Relaxed structures from a DFT study of one CO2 molecule in hydrogenated amorphous carbon (a-C:H) with 36% H (modelled as C96H54)

They can include metastable forms, forms that only their symmetry keeps from distorting, and reference structures, such as a clean host or a free molecule. Many lattices were held, and may come from another functional. Learned potentials proposed many of the starting structures, and made any amorphous part.

A cell of the film with one added CO2 (97 C, 54 H and 2 O atoms), relaxed in r2SCAN+rVV10:
153
Lattice="10.3738 -0.4074 0.0227 -0.4017 10.5563 0.1752 0.0237 0.1785 10.1646" pbc="T T T"
C 5.757 2.304 0.245
C 5.982 4.84 0.241
C 5.146 7.215 0.178
H 1.209 9.271 0.257
C 3.724 9.3 0.306
C 5.003 3.689 0.391
C 3.406 1.385 0.56
C 4.952 1.014 0.653
H -0.063 2.895 0.738
H 9.691 6.131 0.67
C 0.816 2.284 0.805
C 6.187 6.222 0.827
H 7.169 8.928 0.849
H 6.604 2.323 0.912
H 2.097 6.329 0.966
C 8.74 6.545 1.008
H 2.995 9.657 1.029
H 2.825 0.601 1.057
C 3.17 6.231 1.118
C 4.535 8.31 1.136
C 3.118 2.629 1.288
H 1.248 7.889 1.295
H 0.547 1.388 1.385
C 1.881 3.063 1.468
O 8.634 1.748 1.624
C 4.133 3.644 1.577
C 8.313 2.872 1.682
O 8.044 4.006 1.702
H 1.122 5.064 1.943
C 6.886 8.948 1.904
C 5.292 0.252 2.011
C 3.338 4.904 1.992
C 3.698 7.38 2.074
C 5.392 9.264 2.053
C 8.591 7.074 2.23
H -0.321 9.547 2.191
C 1.891 4.351 2.259
C 1.426 8.323 2.265
H 4.784 3.329 2.4
C 6.166 6.459 2.367
H 7.537 9.688 2.371
H 7.297 0.74 2.475
H 4.341 0.168 2.561
C 7.209 7.602 2.621
H 6.575 5.572 2.87
C 2.599 8.086 2.87
C 0.209 8.905 2.906
C 6.343 0.793 2.966
H 9.544 4.609 2.984
C 4.704 6.691 3.05
H 5.171 8.957 3.075
C 9.742 7.241 3.151
C 4.002 5.301 3.337
H 4.868 4.663 3.539
H 6.413 0.012 3.736
H 1.268 0.174 3.652
H 8.425 2.479 3.717
H 7.225 7.829 3.696
C 6.328 2.036 3.779
C 1.834 4.146 3.775
H 2.119 3.091 3.948
C -0.108 6.708 3.927
C 9.84 4.888 3.991
C 7.445 2.692 4.118
C 0.565 9.713 4.14
H -0.006 3.309 4.281
C 2.718 8.439 4.3
H 4.518 3.086 4.423
C 2.977 4.918 4.407
C 4.861 7.324 4.394
C 0.485 4.277 4.488
H 0.765 6.966 4.524
H 8.938 4.782 4.59
C 5.254 2.354 4.762
H -0.319 9.848 4.773
H 5.77 7.081 4.944
C 1.71 9.14 4.922
H 4.675 1.45 4.981
C 3.874 7.976 5.042
C 7.385 3.415 5.424
H 7.362 4.512 5.372
H 9.095 2.157 5.562
C 3.117 4.694 5.741
H 5.54 10.313 5.711
H 5.085 5.476 5.8
H 8.771 6.721 5.816
C 6.073 2.853 5.981
C 0.669 4.254 5.978
C 6.703 0.239 6.132
H 3.701 10.397 6.083
C 8.584 2.845 6.245
H 7.731 9.198 6.287
C 1.82 9.523 6.312
C 1.937 4.219 6.536
C 4.415 4.956 6.489
C 4.008 8.335 6.506
H 9.67 0.682 6.62
H 3.814 2.054 6.577
C 7.451 10.194 6.626
H 5.079 8.549 6.666
C 6.525 1.572 6.786
C 9.761 3.75 6.824
C 8.535 6.269 6.775
H -0.237 9.638 6.782
C 3.257 9.649 6.757
C 5.201 3.67 6.979
C 0.777 9.831 7.119
C 8.777 0.51 7.246
H 2.497 1.198 7.3
C 7.955 1.862 7.309
C 9.133 5.051 7.324
C 4.333 2.496 7.42
C 4.08 5.89 7.63
C 3.696 7.297 7.575
H 7.065 7.663 7.59
C 7.643 6.748 7.674
H 9.849 1.969 7.937
C 2.114 3.639 7.901
C 5.493 1.584 7.957
C 10.033 3.007 8.139
C 2.669 0.642 8.22
C 3.373 10.149 8.173
C 5.738 3.893 8.409
C 5.012 0.287 8.515
C 3.379 2.999 8.504
C 1.029 10.348 8.524
C 9.324 -0.076 8.573
C 1.026 3.237 8.584
C 8.674 4.87 8.583
H 8.985 9.39 8.605
C 7.767 2.382 8.742
C 3.377 7.683 8.837
C 6.251 2.543 8.941
C 4.041 5.473 8.918
C 7.625 5.895 8.922
C 8.868 3.467 9.045
C 0.396 0.666 9.1
C 6.462 4.982 9.139
C 4.369 4.042 9.185
H 0.922 8.245 9.165
C 2.996 9.041 9.218
C 2.762 1.761 9.302
H 8.581 0.023 9.371
H 8.047 1.576 9.418
C 1.456 9.173 9.4
C 1.22 2.069 9.514
H 5.638 7.861 9.471
C 4.986 0.088 9.835
C 3.853 6.635 9.871
H 7.519 7.776 9.902
H 0.317 0.216 10.096
H 9.171 3.437 10.076
C 7.597 6.743 10.253

A cell of the film with one added CO2 (97 C, 54 H and 2 O atoms), relaxed in r2SCAN+rVV10:
153
Lattice="10.3738 -0.4074 0.0227 -0.4017 10.5563 0.1752 0.0237 0.1785 10.1646" pbc="T T T"
C 7.518 6.463 0.182
C 5.719 2.268 0.312
C 5.916 4.764 0.327
C 5.11 7.157 0.273
C 3.713 9.257 0.408
H 1.272 9.424 0.404
C 4.927 3.629 0.46
C 4.929 0.98 0.728
C 3.356 1.332 0.652
H 9.616 5.944 0.79
C 0.711 2.143 0.941
H 6.612 2.355 0.936
C 6.129 6.146 0.916
H 10.086 2.176 1.015
H 7.166 8.855 0.951
H 2.057 6.308 1.064
C 8.672 6.377 1.115
H 3.002 9.62 1.145
H 2.8 0.539 1.164
C 3.123 6.192 1.211
C 4.517 8.263 1.237
C 3.023 2.58 1.354
H 1.212 7.847 1.369
H 0.65 1.191 1.498
C 1.775 3.003 1.54
C 4.043 3.59 1.641
H 1.042 5.02 2.019
C 6.877 8.873 2.005
C 5.356 0.249 2.074
C 3.261 4.853 2.069
H 7.351 1.087 2.192
C 3.663 7.333 2.169
C 5.393 9.229 2.15
C 1.805 4.298 2.327
C 8.536 6.95 2.322
C 1.379 8.261 2.349
H 9.984 9.039 2.304
H 4.688 3.263 2.464
C 6.11 6.38 2.458
H 7.535 9.605 2.483
H 4.47 0.231 2.73
C 7.169 7.511 2.714
C 6.491 0.901 2.85
H 9.424 4.483 3.047
H 6.517 5.485 2.955
C 2.553 8.035 2.959
C 0.149 8.807 2.993
C 4.649 6.625 3.146
C 9.699 7.128 3.222
H 5.162 8.949 3.181
C 3.922 5.235 3.422
H 6.852 0.133 3.549
H 8.288 2.841 3.493
H 4.781 4.585 3.623
H 1.135 0.093 3.764
C 6.324 2.079 3.758
C 1.756 4.068 3.842
H 7.19 7.732 3.79
H 2.059 3.015 3.994
C 9.762 4.779 4.047
C -0.14 6.583 3.97
C 7.371 2.849 4.074
C 0.481 9.614 4.239
H -0.079 3.192 4.329
H 4.452 2.949 4.441
C 2.664 8.387 4.391
C 2.888 4.844 4.487
C 4.806 7.261 4.489
C 0.399 4.162 4.55
H 0.749 6.818 4.551
H 8.874 4.718 4.672
C 5.23 2.255 4.771
H 9.97 9.294 4.902
H 4.702 1.317 4.971
H 5.713 7.017 5.045
C 1.652 9.084 5.013
C 3.822 7.926 5.132
C 7.311 3.396 5.475
H 8.972 2.066 5.572
H 7.285 4.49 5.558
H 5.509 10.276 5.666
C 3.021 4.611 5.82
H 4.976 5.416 5.86
H 8.612 6.589 5.856
C 6.005 2.783 6.012
C 0.576 4.129 6.046
C 6.641 0.184 6.142
H 3.657 10.357 6.187
C 8.496 2.755 6.28
H 7.682 9.154 6.28
C 1.769 9.485 6.399
H 3.739 1.989 6.63
C 1.845 4.098 6.604
C 4.321 4.894 6.561
C 3.961 8.296 6.596
C 7.389 10.139 6.643
H 9.6 0.628 6.673
H 5.03 8.524 6.747
C 6.447 1.506 6.829
C 8.385 6.152 6.824
C 3.203 9.606 6.849
C 9.66 3.636 6.894
H -0.282 9.554 6.885
C 5.119 3.606 7.03
O 0.861 6.864 7.122
C 0.73 9.766 7.218
C 8.702 0.444 7.289
H 2.433 1.144 7.39
C 7.871 1.793 7.356
C 8.976 4.928 7.37
C 4.254 2.43 7.478
C 4.012 5.841 7.711
C 7.543 6.672 7.748
C 3.675 7.263 7.675
H 6.986 7.6 7.667
C 5.418 1.526 8.012
C 2.02 3.534 7.978
H 9.739 1.885 8.069
C 9.935 2.925 8.246
C 0.915 6.442 8.207
C 2.602 0.592 8.31
C 3.313 10.1 8.27
C 5.658 3.834 8.467
C 9.243 -0.153 8.612
C 4.951 0.24 8.593
C 3.299 2.929 8.578
C 8.545 4.77 8.64
H 8.914 9.316 8.634
C 0.97 10.292 8.62
C 0.934 3.144 8.676
C 7.679 2.31 8.795
C 3.343 7.646 8.937
C 6.175 2.49 8.994
C 3.972 5.421 9.001
C 7.539 5.825 8.998
C 0.306 0.589 9.174
C 8.76 3.393 9.157
C 6.377 4.918 9.215
C 4.29 3.982 9.252
O 0.932 6.035 9.305
C 2.955 9.002 9.329
H 8.489 -0.069 9.402
C 2.688 1.695 9.399
H 7.942 1.492 9.469
H 0.82 8.296 9.518
C 1.119 1.987 9.619
H 5.607 7.798 9.566
C 1.429 9.198 9.57
C 4.956 0.048 9.915
C 3.807 6.588 9.964
H 7.504 7.686 10.021
H 8.968 3.372 10.23
H -0.21 10.683 10.335

A cell of the film with one added CO2 (97 C, 54 H and 2 O atoms), relaxed in r2SCAN+rVV10:
153
Lattice="10.5787 -0.1327 0.0461 -0.1333 10.3757 0.0288 0.0463 0.0286 10.0844" pbc="T T T"
C 0.4 3.867 0.125
C 8.768 4.689 0.083
C 3.676 1.175 0.177
C 4.032 6.951 0.173
H 6.417 7.849 0.313
H 5.597 3.569 0.432
H 4.936 6.371 0.372
C 10.252 1.013 0.496
C 2.924 3.522 0.519
C 1.519 6.799 0.462
C 8.552 9.335 0.525
C 8.024 2.486 0.639
C 1.482 3.023 0.65
C 2.833 6.046 0.626
C 0.036 6.369 0.63
H 5.642 0.61 0.755
C 1.258 1.677 0.779
C 7.666 3.949 0.822
C 10.126 4.797 0.811
C 2.527 0.871 0.925
H 7.166 1.854 0.893
C 4.082 8.306 0.906
C 2.649 8.822 0.919
C 9.655 10.015 0.949
H 0.655 8.568 1.049
H 8.38 8.4 1.055
C 9.272 1.927 1.357
C 1.514 7.98 1.381
H 3.019 5.787 1.65
H 10.219 6.71 1.582
H 4.499 4.486 1.65
H 9.842 2.717 1.831
H 7.505 4.304 1.849
H 10.154 9.626 1.833
C 2.448 10.036 1.756
H 4.448 2.763 1.875
C 3.82 3.66 1.867
H 9.998 4.591 1.884
H 4.572 8.277 1.884
H 8.926 1.306 2.193
H 9.04 8.332 2.666
H 1.201 5.443 2.822
O 6.547 -0.047 2.937
C 1.268 7.697 2.877
H 0.207 7.823 3.063
C 2.27 9.925 3.1
C 1.711 6.334 3.177
C 3.438 3.808 3.335
H 6.569 7.812 3.268
H 7.433 6.29 3.454
H 2.248 0.469 3.637
C 6.332 0.859 3.641
C 8.676 8.053 3.639
C 2.898 6.283 3.776
C 7.383 7.326 3.825
H 3.531 2.875 3.894
H 4.203 8.052 3.903
C 2.045 8.598 3.858
C 3.382 4.915 4.104
O 6.112 1.774 4.337
C 3.267 7.69 4.348
H 9.57 5.454 4.402
H 9.865 2.876 4.467
H 5.178 6.073 4.562
H 8.149 3.191 4.698
C 9.262 8.395 4.79
C 9.142 3.353 5.145
H 5.619 8.865 5.064
C 10.381 9.307 5.106
C 1.222 8.912 5.197
C 9.38 4.847 5.287
H 1.53 5.406 5.324
H 0.583 6.881 5.442
C 7.17 7.375 5.353
C 3.596 4.981 5.596
C 4.901 5.891 5.606
H 7.1 6.357 5.725
C 10.116 0.027 5.802
C 3.468 7.789 5.949
C 5.969 8.188 5.855
H 5.689 5.26 5.997
C 8.43 7.977 5.962
C 2.116 9.819 5.987
H 4.559 3.04 6.051
C 2.26 5.514 6.115
C 1.011 7.6 6.14
C 0.515 1.149 6.188
C 1.82 0.775 6.274
C 4.856 7.238 6.329
C 8.754 0.127 6.371
C 3.261 9.213 6.403
H 5.624 0.504 6.511
H 0.808 3.247 6.471
C 3.974 3.856 6.465
C 9.232 5.361 6.522
H 2.547 1.501 6.637
C 9.234 2.784 6.58
H 6.776 3.843 6.585
C 2.355 6.933 6.637
C 7.918 9.33 6.616
H 7.355 1.689 6.761
C 0.105 2.475 6.812
H 1.863 4.887 6.912
C 9.19 6.918 6.901
C 8.399 1.494 6.991
C 6.468 9.043 7.08
H 5.761 2.265 7.167
C -0.058 7.782 7.223
H 10.254 8.712 7.324
C 8.764 4.125 7.431
C 5.475 10.211 7.409
C 7.235 4.162 7.525
C 4.008 9.763 7.572
H 6.942 5.2 7.691
H 3.627 0.319 7.809
C 3.807 3.987 7.807
H 8.624 6.896 7.821
C 5.201 7.069 7.869
H 5.485 6.029 8.033
C 2.761 6.672 8.187
C 6.372 8.013 8.242
C 5.684 2.25 8.251
C 0.306 2.296 8.316
H 7.279 7.42 8.257
H 1.354 2.042 8.492
H 10.309 0.08 8.617
C 8.506 1.347 8.574
C 4.357 2.88 8.614
C 3.095 5.092 8.556
C 0.363 7.413 8.589
C 5.931 0.76 8.668
C 6.81 3.273 8.728
C 4.012 7.36 8.708
C 3.808 8.867 8.806
C 9.116 3.835 8.902
C 7.4 0.43 9.021
C 10.01 1.062 9.002
C 10.485 3.361 9.11
C 1.736 7.41 9.117
H 1.753 9.688 9.13
C 8.141 2.641 9.196
C 2.405 8.865 9.439
H 9.022 7.116 9.485
C 10.077 6.937 9.578
C 6.281 8.669 9.658
C 3.717 2.534 9.757
H 6.186 5.11 9.8
C 7.445 9.669 9.754
C 2.958 4.872 9.881
H 8.396 5.684 9.926
C 4.817 9.229 9.934
C 5.026 0.376 10.002
C 6.472 4.077 10.015

A cell of the film with one added CO2 (97 C, 54 H and 2 O atoms), relaxed in r2SCAN+rVV10:
153
Lattice="10.5787 -0.1327 0.0461 -0.1333 10.3757 0.0288 0.0463 0.0286 10.0844" pbc="T T T"
C 0.387 3.848 0.112
C 8.746 4.665 0.093
C 3.669 1.158 0.181
C 4.009 6.927 0.173
H 6.395 7.823 0.331
H 5.58 3.542 0.436
H 4.916 6.351 0.374
C 10.232 0.996 0.474
C 2.918 3.502 0.51
C 1.5 6.77 0.459
C 8.545 9.306 0.521
C 7.989 2.463 0.626
C 1.474 3.001 0.629
C 2.813 6.018 0.618
C 0.017 6.343 0.628
C 1.249 1.655 0.749
H 5.624 0.58 0.779
C 7.643 3.924 0.827
C 10.111 4.77 0.811
C 2.525 0.851 0.929
H 7.13 1.837 0.885
C 4.052 8.28 0.907
C 2.618 8.797 0.91
C 9.65 9.994 0.927
H 8.397 8.361 1.041
H 0.628 8.53 1.06
C 9.231 1.903 1.328
C 1.495 7.95 1.381
H 4.516 4.491 1.581
H 3 5.751 1.638
H 10.2 6.685 1.581
H 9.783 2.714 1.788
H 4.501 2.766 1.82
C 3.865 3.656 1.84
H 10.177 9.601 1.79
C 2.451 10.008 1.756
H 7.484 4.268 1.857
H 9.996 4.565 1.885
H 4.529 8.247 1.891
H 8.881 1.289 2.159
H 9.07 8.404 2.681
H 1.256 5.421 2.789
C 1.283 7.664 2.883
H 0.221 7.766 3.088
C 2.354 9.876 3.105
C 1.753 6.307 3.163
O 0.297 1.216 3.32
C 3.571 3.816 3.321
H 7.314 6.439 3.33
H 6.566 8.03 3.281
C 0.641 2.297 3.581
C 8.682 8.1 3.637
H 2.476 0.404 3.676
O 0.95 3.395 3.839
C 2.936 6.266 3.77
C 7.348 7.443 3.787
H 3.695 2.886 3.881
H 4.216 8.044 3.928
C 2.065 8.567 3.86
C 3.456 4.913 4.089
H 9.302 2.779 4.358
H 9.365 5.38 4.358
C 3.281 7.667 4.361
H 5.205 6.075 4.581
C 9.262 8.38 4.805
H 7.769 3.243 5
H 5.592 8.885 5.103
C 10.381 9.269 5.15
C 8.854 3.32 5.189
C 1.224 8.889 5.203
C 9.215 4.794 5.265
H 1.562 5.383 5.292
C 7.15 7.394 5.317
H 0.586 6.847 5.424
C 3.63 4.969 5.588
C 4.918 5.888 5.62
H 7.082 6.355 5.62
C 10.108 -0.022 5.854
C 5.955 8.185 5.868
H 5.71 5.266 6.019
C 3.464 7.769 5.958
C 8.413 7.952 5.959
C 2.107 9.8 6
H 4.582 3.023 6.054
C 2.279 5.488 6.092
C 1.008 7.561 6.134
C 0.493 1.121 6.206
C 1.804 0.762 6.279
C 4.853 7.227 6.344
C 8.744 0.085 6.404
H 0.739 3.243 6.433
C 3.251 9.193 6.415
H 5.622 0.475 6.521
C 3.993 3.841 6.459
C 9.178 5.323 6.504
H 2.534 1.498 6.616
C 9.156 2.746 6.585
H 6.718 3.864 6.619
C 2.354 6.902 6.633
C 7.908 9.294 6.639
H 7.316 1.617 6.781
C 0.051 2.463 6.781
H 1.878 4.848 6.878
C 9.167 6.875 6.885
C 8.364 1.448 7.015
C 6.46 9.017 7.099
H 5.756 2.234 7.175
C 10.506 7.597 7.257
H 10.24 8.659 7.318
C 8.724 4.102 7.442
C 5.467 10.187 7.425
C 7.2 4.158 7.551
C 3.997 9.743 7.581
H 6.927 5.197 7.74
H 3.618 0.301 7.817
C 3.805 3.966 7.799
H 8.607 6.854 7.81
C 5.189 7.049 7.881
H 5.466 6.008 8.044
C 2.749 6.644 8.182
C 5.67 2.225 8.259
C 0.27 2.291 8.293
H 7.267 7.394 8.277
C 6.36 7.987 8.26
H 1.321 2.04 8.451
C 3.087 5.068 8.545
H 10.289 0.069 8.599
C 8.48 1.322 8.585
C 4.343 2.856 8.608
C 0.346 7.369 8.58
C 5.917 0.738 8.685
C 6.785 3.255 8.736
C 3.995 7.338 8.711
C 3.79 8.845 8.81
C 9.088 3.817 8.906
C 7.381 0.406 9.042
C 9.988 1.048 8.99
C 10.459 3.348 9.099
C 1.718 7.379 9.111
H 1.728 9.661 9.118
C 8.113 2.622 9.196
C 2.38 8.84 9.433
H 9.004 7.08 9.473
C 10.059 6.903 9.571
C 6.263 8.643 9.674
C 3.705 2.513 9.751
H 6.159 5.088 9.807
C 7.426 9.642 9.77
C 2.945 4.847 9.869
H 8.376 5.663 9.944
C 4.796 9.205 9.943
C 5.012 0.352 10.017
C 6.449 4.056 10.021

A cell of the film with one added CO2 (97 C, 54 H and 2 O atoms), relaxed in r2SCAN+rVV10:
153
Lattice="10.5787 -0.1327 0.0461 -0.1333 10.3757 0.0288 0.0463 0.0286 10.0844" pbc="T T T"
C 0.399 3.882 0.104
C 3.67 1.174 0.186
C 4.054 6.951 0.199
H 5.558 3.745 0.318
H 6.438 7.871 0.347
H 4.96 6.376 0.404
C 10.24 1.045 0.452
C 2.93 3.521 0.524
C 1.543 6.789 0.487
C 8.57 9.35 0.521
C 7.975 2.56 0.551
C 1.478 3.035 0.638
C 2.858 6.039 0.648
C 7.646 4.024 0.737
C 0.054 6.374 0.66
H 5.638 0.623 0.782
C 1.244 1.693 0.759
H 7.099 1.956 0.813
C 10.119 4.806 0.787
C 2.517 0.873 0.931
C 4.095 8.311 0.927
C 2.66 8.823 0.934
C 9.68 10.037 0.91
H 8.428 8.404 1.04
H 0.673 8.548 1.071
C 9.194 1.956 1.246
C 1.537 7.971 1.403
H 4.519 4.471 1.65
H 10.251 6.691 1.629
H 3.045 5.772 1.669
H 10.246 9.619 1.735
H 9.726 2.69 1.84
H 7.473 4.376 1.762
C 2.452 10.038 1.77
H 8.718 1.28 1.932
H 4.465 2.748 1.868
C 3.839 3.646 1.87
H 9.96 4.574 1.851
H 4.58 8.286 1.907
H 9.122 8.372 2.721
H 1.227 5.437 2.837
C 1.299 7.691 2.901
H 0.239 7.817 3.091
C 2.31 9.917 3.119
C 1.739 6.327 3.195
C 3.473 3.798 3.343
H 6.629 8.001 3.31
O 0.003 1.247 3.369
H 7.377 6.409 3.388
H 2.315 0.456 3.665
C 9.47 0.865 3.684
C 8.738 8.072 3.682
C 2.928 6.273 3.79
C 7.405 7.418 3.831
O 8.324 0.704 3.874
H 3.568 2.864 3.901
H 4.235 8.041 3.928
C 2.079 8.589 3.879
C 3.414 4.906 4.113
H 9.585 5.494 4.393
C 3.298 7.678 4.369
H 9.945 2.983 4.453
H 8.204 3.207 4.638
H 5.2 6.084 4.576
C 9.307 8.37 4.854
C 9.178 3.39 5.118
H 5.64 8.881 5.104
C 1.262 8.897 5.23
C 10.421 9.261 5.202
C 9.395 4.88 5.274
H 1.56 5.407 5.337
C 7.192 7.39 5.359
H 0.616 6.871 5.467
C 3.625 4.977 5.606
C 4.928 5.89 5.618
H 7.118 6.354 5.675
C 10.166 -0.037 5.93
C 5.992 8.19 5.882
H 5.716 5.255 5.998
C 3.497 7.777 5.972
C 8.451 7.959 6.006
C 2.155 9.808 6.013
H 4.576 3.035 6.068
C 2.29 5.507 6.128
C 0.555 1.121 6.236
C 1.044 7.583 6.172
C 1.864 0.77 6.285
H 0.844 3.229 6.438
C 4.884 7.232 6.353
C 3.294 9.2 6.426
C 8.799 0.085 6.457
H 5.651 0.484 6.52
C 9.262 2.783 6.547
H 6.83 3.793 6.488
C 3.995 3.856 6.478
C 9.254 5.369 6.516
H 2.6 1.514 6.59
H 7.378 1.654 6.711
C 2.386 6.921 6.662
C 7.946 9.305 6.674
C 0.133 2.472 6.794
H 1.892 4.874 6.92
C 9.21 6.896 6.932
C 8.418 1.481 6.979
C 6.491 9.033 7.111
H 5.739 2.238 7.153
C -0.031 7.757 7.252
C 8.783 4.131 7.391
C 7.249 4.154 7.432
H 10.279 8.684 7.363
C 5.498 10.204 7.43
H 6.936 5.191 7.547
C 4.034 9.755 7.593
H 3.649 0.311 7.824
C 3.82 3.988 7.819
H 8.655 6.859 7.86
C 5.226 7.063 7.894
H 5.509 6.023 8.055
C 5.683 2.253 8.238
C 2.787 6.662 8.209
C 0.316 2.316 8.299
H 7.303 7.42 8.297
C 6.393 8.009 8.274
H 1.36 2.058 8.489
H 10.303 0.105 8.585
C 8.504 1.374 8.557
C 4.36 2.875 8.62
C 3.116 5.092 8.571
C 0.389 7.4 8.618
C 5.941 0.772 8.683
C 6.806 3.306 8.652
C 4.036 7.354 8.732
C 3.828 8.862 8.826
C 9.121 3.857 8.858
C 7.407 0.453 9.034
C 10.011 1.087 8.974
C 8.124 2.684 9.138
C 10.489 3.381 9.082
C 1.761 7.394 9.139
H 1.766 9.673 9.138
H 9.054 7.19 9.536
C 2.421 8.856 9.455
H 6.263 5.215 9.642
C 10.102 6.975 9.622
C 6.295 8.682 9.684
C 3.717 2.53 9.761
H 8.44 5.729 9.838
C 7.454 9.691 9.772
C 6.475 4.176 9.904
C 2.98 4.87 9.895
C 5.029 0.382 10.023
C 4.83 9.234 9.954
C 8.824 4.758 10.105
